Relaxed structures from a DFT study of an N vacancy near the interface of SiO2 on the polar faces of GaN

They can include metastable forms and reference structures, such as a clean host or a free molecule. Learned potentials proposed many of the starting structures, and made any amorphous part.

A periodic cell (Ga158H12N149O146Si66, charge +1), relaxed in HSE06:
531
Lattice="11.0371 11.4701 0 -11.9201 11.4701 0 0.483 -0.349 25.1699" pbc="T T T"
N -9.172 8.863 0.449
N -3.018 7.219 0.515
N 2.307 8.862 0.453
N -3.46 18.686 0.513
N -6.883 11.13 0.623
N 4.594 11.128 0.622
N -2.095 4.197 0.712
N 3.226 5.745 0.734
N 0.122 6.494 0.733
N -6.067 8.025 0.701
N 5.412 8.024 0.708
N -2.537 15.668 0.718
N 2.783 17.216 0.728
N -0.32 17.964 0.736
N -0.767 9.578 0.837
N -5.672 16.364 0.763
N 5.807 16.362 0.753
N -1.209 21.046 0.84
N -1.165 1.201 0.92
N 1.013 3.481 0.866
N -3.758 10.367 0.863
N 7.721 10.362 0.862
N -10.028 11.942 0.862
N 1.451 11.944 0.858
N -1.608 12.674 0.921
N -4.722 13.411 0.917
N 6.757 13.407 0.911
N 0.568 14.951 0.864
N -7.807 14.205 0.983
N 3.67 14.203 0.975
Ga -7.404 9.363 1.227
Ga 4.075 9.362 1.232
Ga -3.464 5.446 1.267
Ga 1.884 7.076 1.277
Ga -1.222 7.749 1.261
Ga -4.278 8.559 1.331
Ga 7.201 8.556 1.334
Ga -10.447 10.1 1.324
Ga 1.032 10.102 1.323
Ga -3.906 16.917 1.274
Ga 1.443 18.547 1.274
Ga -1.665 19.218 1.263
Ga -2.501 2.446 1.444
Ga -0.354 4.752 1.372
Ga 4.999 6.215 1.386
Ga -5.161 11.598 1.399
Ga 6.318 11.595 1.397
Ga -8.2 12.367 1.365
Ga 3.278 12.366 1.363
Ga 2.324 15.477 1.442
Ga -0.796 16.223 1.375
Ga 4.559 17.685 1.376
Ga 0.565 1.715 1.507
Ga 2.766 4.008 1.45
Ga -2.022 10.903 1.502
Ga 9.455 10.902 1.502
Ga 0.123 13.185 1.507
Ga -2.942 13.917 1.451
Ga -6.04 14.67 1.541
Ga 5.438 14.668 1.531
N -7.386 9.329 3.228
N 4.095 9.327 3.235
N -0.33 4.735 3.33
N -3.418 5.507 3.259
N -6.491 6.267 3.318
N 4.989 6.267 3.329
N 1.902 7.057 3.262
N -1.226 7.786 3.251
N -4.287 8.546 3.284
N 7.192 8.544 3.292
N -10.456 10.081 3.289
N 1.025 10.08 3.287
N -8.24 12.374 3.346
N 3.238 12.37 3.343
N -0.774 16.205 3.334
N -3.86 16.978 3.27
N 1.457 18.528 3.259
N -1.669 19.256 3.257
N 0.584 1.689 3.429
N -2.526 2.449 3.397
N 2.77 3.99 3.384
N -2.059 10.857 3.426
N 9.419 10.856 3.428
N -5.167 11.604 3.36
N 6.312 11.6 3.358
N 0.142 13.158 3.429
N -2.968 13.921 3.404
N 5.427 14.672 3.445
N 2.325 15.458 3.376
N -6.05 14.674 3.455
Ga 0.122 6.534 3.907
Ga -2.97 7.271 3.937
Ga -6.063 8.06 3.922
Ga 5.416 8.059 3.933
Ga -9.128 8.827 3.932
Ga 2.35 8.826 3.936
Ga -0.734 9.55 3.948
Ga 2.777 17.251 3.948
Ga -0.32 18.003 3.909
Ga -3.412 18.741 3.946
Ga -1.176 21.022 3.949
Ga -1.189 1.182 4.026
Ga 1.001 3.486 4.002
Ga -2.103 4.253 3.965
Ga -5.161 5.008 3.979
Ga 3.219 5.782 3.959
Ga -3.841 10.324 3.972
Ga 7.637 10.325 3.975
Ga -6.934 11.09 3.964
Ga 4.545 11.089 3.966
Ga -10.008 11.858 3.968
Ga 1.471 11.856 3.967
Ga -1.631 12.651 4.03
Ga -4.728 13.383 4.022
Ga 6.751 13.382 4.011
Ga -7.834 14.162 4.013
Ga 3.643 14.16 4.003
Ga 0.559 14.955 4.001
Ga -2.545 15.722 3.972
Ga -5.602 16.479 3.991
N 1.002 3.47 5.934
N -2.104 4.252 5.917
N -5.17 5.008 5.927
N 3.239 5.771 5.909
N 0.133 6.528 5.883
N -2.969 7.282 5.901
N -6.05 8.056 5.896
N 5.431 8.052 5.915
N -9.125 8.835 5.895
N 2.356 8.833 5.901
N -0.726 9.561 5.903
N -3.84 10.328 5.928
N 7.639 10.327 5.937
N -6.931 11.095 5.929
N 4.549 11.093 5.932
N -10.022 11.858 5.924
N 1.456 11.855 5.922
N 6.736 13.391 5.949
N 0.556 14.94 5.935
N -2.55 15.723 5.929
N -5.607 16.481 5.944
N 2.791 17.239 5.895
N -0.313 17.996 5.89
N -3.411 18.752 5.92
N -1.169 21.032 5.908
N -1.189 1.17 5.975
N -1.633 12.641 5.98
N -4.743 13.395 5.962
N -7.835 14.173 5.966
N 3.638 14.169 5.955
Ga -0.328 4.739 6.529
Ga 1.911 7.043 6.508
Ga -1.204 7.795 6.535
Ga -2.061 10.821 6.54
Ga 9.419 10.828 6.543
Ga -2.978 13.93 6.547
Ga 8.501 13.93 6.535
Ga 5.419 14.694 6.549
Ga -0.773 16.203 6.537
Ga 1.472 18.514 6.497
Ga -1.643 19.268 6.533
Ga 0.599 1.68 6.564
Ga 2.754 4.002 6.559
Ga -3.421 5.515 6.588
Ga -6.49 6.277 6.564
Ga 4.993 6.272 6.589
Ga -4.286 8.55 6.564
Ga 7.191 8.555 6.571
Ga -7.362 9.315 6.568
Ga 4.115 9.316 6.575
Ga 1.019 10.085 6.573
Ga -5.161 11.601 6.564
Ga 6.317 11.607 6.566
Ga -8.264 12.37 6.554
Ga 3.212 12.368 6.552
Ga 0.158 13.146 6.562
Ga -6.056 14.698 6.569
Ga 2.312 15.471 6.55
Ga -3.863 16.982 6.602
Ga 0.58 21.558 6.569
N 1.939 7.044 8.439
N 1.493 18.519 8.426
N 0.612 1.673 8.523
N 2.725 4.015 8.501
N -0.333 4.718 8.475
N -1.21 7.797 8.49
N -4.275 8.557 8.53
N -7.348 9.315 8.545
N -2.04 10.809 8.491
N 9.44 10.815 8.498
N -5.152 11.607 8.521
N 6.328 11.61 8.526
N -8.27 12.377 8.507
N 3.205 12.372 8.505
N 0.173 13.137 8.521
N -2.995 13.934 8.482
N 8.483 13.926 8.465
N -6.063 14.717 8.526
N 5.406 14.701 8.498
N 2.279 15.483 8.492
N -0.787 16.182 8.49
N 4.553 17.744 8.528
N -1.651 19.273 8.506
N -3.442 5.51 8.553
N 5.013 6.263 8.567
N 7.208 8.558 8.559
N 4.136 9.313 8.557
N 1.023 10.09 8.552
N -3.877 16.99 8.59
N 0.579 21.565 8.55
Ga 0.165 6.521 8.998
Ga -1.644 12.64 8.998
Ga 9.833 12.651 9.008
Ga -0.269 17.986 8.98
Ga -2.102 4.224 9.123
Ga 2.338 8.794 9.14
Ga -6.929 11.131 9.114
Ga 4.549 11.136 9.118
Ga -4.757 13.412 9.122
Ga 6.726 13.425 9.122
Ga -7.863 14.203 9.058
Ga 3.612 14.2 9.052
Ga -3.396 18.758 9.15
Ga 1.898 20.268 9.133
Ga 0.981 3.466 9.179
Ga 3.224 5.772 9.18
Ga -2.962 7.284 9.192
Ga -6.01 8.026 9.195
Ga 5.464 8.024 9.204
Ga -0.726 9.542 9.2
Ga -3.8 10.339 9.157
Ga 7.681 10.355 9.16
Ga -10.007 11.871 9.216
Ga 1.472 11.864 9.222
Ga 0.542 14.927 9.174
Ga -2.552 15.695 9.163
Ga 5.828 16.456 9.23
Ga 2.781 17.245 9.163
Ga -1.165 21.026 9.199
Ga -5.625 16.458 9.295
N -0.214 17.987 10.844
N 0.231 6.521 10.865
N -1.673 12.645 10.874
N 9.798 12.658 10.887
N -7.929 14.23 10.942
N 3.547 14.229 10.935
N -2.117 4.206 11.063
N 3.249 5.766 11.106
N 2.386 8.797 11.092
N -3.733 10.367 11.105
N 7.752 10.375 11.112
N -6.947 11.147 11.095
N 4.538 11.153 11.098
N -4.8 13.415 11.069
N 6.684 13.434 11.074
N -2.579 15.683 11.121
N 2.792 17.24 11.087
N 1.934 20.273 11.084
N 0.904 3.437 11.204
N -2.965 7.27 11.17
N 5.504 8.046 11.233
N -5.988 8.053 11.215
N -0.682 9.483 11.239
N 0.459 14.9 11.201
N 5.778 16.426 11.244
O -3.371 18.817 11.178
N -1.131 20.958 11.248
N -9.992 11.879 11.276
N 1.492 11.874 11.284
N -5.647 16.422 11.36
Ga -7.344 9.338 11.457
Ga 4.135 9.347 11.463
Ga -0.373 4.847 11.6
Ga -2.993 13.847 11.623
Ga -0.806 16.313 11.575
Ga 0.443 1.586 11.679
Ga -1.127 7.595 11.663
Ga -1.936 10.899 11.664
Ga 9.546 10.922 11.681
Ga -5.123 11.617 11.686
Ga 6.354 11.648 11.687
Ga -8.175 12.511 11.723
Ga 3.306 12.522 11.734
Ga 0 13.042 11.686
Ga 8.483 13.891 11.658
Ga -6.207 14.56 11.727
Ga 5.273 14.594 11.713
Ga -1.496 19.095 11.68
Ga 2.721 3.998 11.786
Ga -3.456 5.45 11.761
Ga 1.9 6.996 11.779
Ga 2.283 15.473 11.771
Ga 1.471 18.472 11.767
Ga -4.202 8.62 11.877
Ga 7.225 8.688 11.893
Ga -10.37 10.043 11.916
Ga 1.097 10.029 11.914
Ga 4.482 17.741 11.945
Ga 4.916 6.263 11.984
Ga -3.896 16.749 12.147
O -0.859 6.048 13.049
O -1.309 17.601 13.013
O -0.991 11.808 13.169
O 10.504 11.785 13.178
O -7.069 13.485 13.195
O 4.4 13.512 13.198
H 2.742 3.931 13.314
H 1.681 6.914 13.291
H 2.291 15.428 13.3
H 1.208 18.407 13.275
O -5.291 11.303 13.425
O 6.188 11.273 13.414
O 8.486 13.44 13.413
O -3.028 13.46 13.392
O -3.296 5.291 13.549
O 7.403 8.93 13.681
O -4.068 8.957 13.667
O 1.442 9.748 13.662
O -10.013 9.774 13.661
O 4.807 6.389 13.806
O 4.358 17.857 13.767
Si -2.447 17.106 14.087
Si -1.879 5.569 14.236
Si -2.129 12.415 14.222
Si 9.373 12.39 14.242
Si -4.417 10.367 14.39
Si 7.06 10.36 14.399
O -3.004 11.149 14.741
O 8.483 11.116 14.732
Si -6.992 13.862 14.794
Si 4.444 13.897 14.803
O -5.881 15.076 14.832
O -1.957 15.769 14.839
O -1.33 4.234 14.935
O -8.308 8.088 14.881
O 3.124 8.053 14.911
Si -9.106 9.49 14.946
Si 2.354 9.474 14.945
O 5.558 15.094 14.871
O -7.96 10.646 14.991
O 3.525 10.607 14.951
Si 3.908 6.662 15.123
Si 3.496 18.154 15.099
O -2.479 18.362 15.102
O 2.814 5.461 15.306
O -1.873 6.8 15.282
O -8.428 14.366 15.327
O 2.984 14.39 15.305
O 2.375 16.979 15.294
O -1.368 13.226 15.393
O -0.904 1.67 15.451
O 0.436 15.125 15.543
O 0.969 3.485 15.694
O -5.39 10.237 15.692
O 6.082 10.255 15.695
O -6.504 12.659 15.736
O 4.906 12.664 15.728
Si -1.113 14.766 15.827
Si -0.601 3.194 15.926
Si 2.478 4.007 15.931
Si 1.976 15.53 15.876
O -4.582 17.247 15.869
O -4.135 5.82 16.02
Si -6.749 11.069 15.986
Si 4.702 11.07 15.968
Si -5.192 15.742 16.142
Si 6.299 15.768 16.151
O 1.508 9.552 16.302
O 1.062 20.989 16.292
Si -2.985 6.917 16.436
Si -3.491 18.397 16.356
O -6.692 6.785 16.514
O 4.763 6.779 16.536
O -3.307 8.496 16.657
O 8.123 8.492 16.655
O -4.074 14.731 16.691
O 7.427 14.752 16.684
O -1.453 21.266 16.836
O -0.998 9.845 16.853
O -6.333 15.906 17.27
O 5.145 15.899 17.284
O -1.624 14.896 17.371
O -1.165 3.34 17.451
O 2.623 4.112 17.511
Si -2.475 9.624 17.487
Si 0.471 9.569 17.511
Si 8.99 9.609 17.479
O -7.225 10.795 17.502
O 4.217 10.777 17.479
O 2.044 15.583 17.467
Si 0.023 21.018 17.5
O -3.387 10.946 17.672
O 8.099 10.944 17.663
O -2.848 17.863 17.737
Si 5.241 5.922 17.845
Si 4.8 17.392 17.832
O -2.401 6.439 17.863
Si -2.693 3.186 18.027
Si -3.119 14.664 18.007
O 0.513 8.144 18.299
O 0.07 19.603 18.304
O -10.61 10.767 18.504
O 0.884 10.772 18.529
O 6.605 6.411 18.618
O -4.914 6.4 18.685
O -3.312 13.272 18.777
O 8.102 13.266 18.79
Si 2.734 4.846 18.926
O 4.058 5.794 18.925
Si 2.257 16.305 18.881
O 3.563 17.267 18.853
O -2.116 9.184 19.008
O 9.347 9.166 18.999
Si -7.029 11.282 19.033
Si 4.426 11.25 19.014
Si -3.903 11.78 18.977
Si 7.554 11.762 18.968
Si -3.782 17.419 18.996
O -3.159 4.334 19.079
Si -3.379 5.943 19.058
O 5.968 11.699 19.126
O -5.491 11.755 19.15
O -3.58 15.812 19.06
O 1.448 5.782 19.207
O 0.984 17.239 19.23
O -7.924 12.611 19.285
O 3.543 12.583 19.278
Si 0.971 7.279 19.595
Si 0.547 18.75 19.602
O 2.469 15.083 19.892
O 2.888 3.628 19.951
O -7.441 10.036 20.011
O 4.023 10.005 19.995
Si -10.739 11.299 20.037
Si 0.747 11.307 20.059
O 2.247 8.021 20.245
O 1.84 19.491 20.221
O 1.64 1.365 20.262
Si 9.413 10.085 20.342
O -3.32 11.086 20.324
O 8.143 11.071 20.314
O 1.199 12.846 20.275
Si -8.805 13.542 20.286
Si 2.681 13.538 20.27
O -2.904 6.596 20.447
Si -2.055 10.09 20.355
O -3.293 18.088 20.367
O -0.782 11.069 20.495
O 10.686 11.066 20.468
O -0.275 7.119 20.639
O -0.687 18.617 20.663
Si 2.864 9.347 20.936
Si -8.606 9.352 20.927
O -9.806 10.428 21.018
O 1.686 10.445 21.042
Si -1.738 7.347 21.285
Si -2.166 18.826 21.271
O -2.033 8.931 21.465
O -2.478 20.405 21.459
O -7.982 13.644 21.67
O 3.51 13.653 21.65
O -6.571 11.519 22.356
O 4.906 11.516 22.351
O -8.241 8.914 22.454
O 3.243 8.911 22.459
O -1.844 6.754 22.812
Si -7.096 12.955 22.813
Si 4.382 12.956 22.801
O -2.311 18.211 22.785
O -5.758 8.97 23.431
O 5.725 8.969 23.437
O 4.933 4.505 23.511
O 1.135 7.651 23.533
O 4.492 15.973 23.506
O 0.69 19.123 23.534
O -1.683 2.242 23.629
O -0.42 4.612 23.556
O 2.337 5.046 23.581
O -5.889 13.729 23.573
O -2.125 13.718 23.632
O 5.589 13.726 23.566
O -0.867 16.092 23.561
O 1.896 16.517 23.576
O -3.111 4.419 23.652
O -4.508 6.575 23.667
O 6.964 6.573 23.67
O -3.555 15.895 23.661
O 1.124 1.182 23.753
O 4.268 6.929 23.831
O -3.163 8.644 23.846
O 8.323 8.638 23.843
Si 2.308 8.698 23.788
Ga -5.874 10.711 23.796
O -1.57 10.659 23.849
Ga 5.604 10.712 23.792
O -4.13 11.231 23.832
O 7.35 11.225 23.83
O 0.679 12.651 23.752
O 3.829 18.398 23.824
Si 1.864 20.171 23.784
Ga 0.775 5.903 23.942
Si -2.955 7.059 23.945
O -9.802 10.206 23.879
O 1.679 10.203 23.882
O 9.91 10.655 23.851
Ga 0.337 17.373 23.944
Si -3.4 18.521 23.938
O -8.22 12.521 23.966
O 3.253 12.524 23.952
Ga -5.316 15.484 23.977
Ga 6.165 15.481 23.967
Ga -0.622 0.896 24.113
Si -1.681 3.779 24.057
Si 3.783 5.395 24.107
Si -5.743 7.569 24.102
Si 5.732 7.568 24.109
Ga -1.066 12.37 24.114
Si -2.124 15.253 24.064
Si 3.343 16.865 24.101
Si -3.034 10.175 24.264
Si 8.446 10.169 24.263
Si -9.598 11.753 24.273
Si 1.879 11.753 24.269
H 1.508 3.078 25.014
H -0.34 9.351 24.993
H 1.06 14.547 25.012
H -0.783 20.818 24.995
H -4.267 13.027 25.063
H 7.213 13.022 25.057
H -7.245 13.872 25.139
H 4.231 13.867 25.13
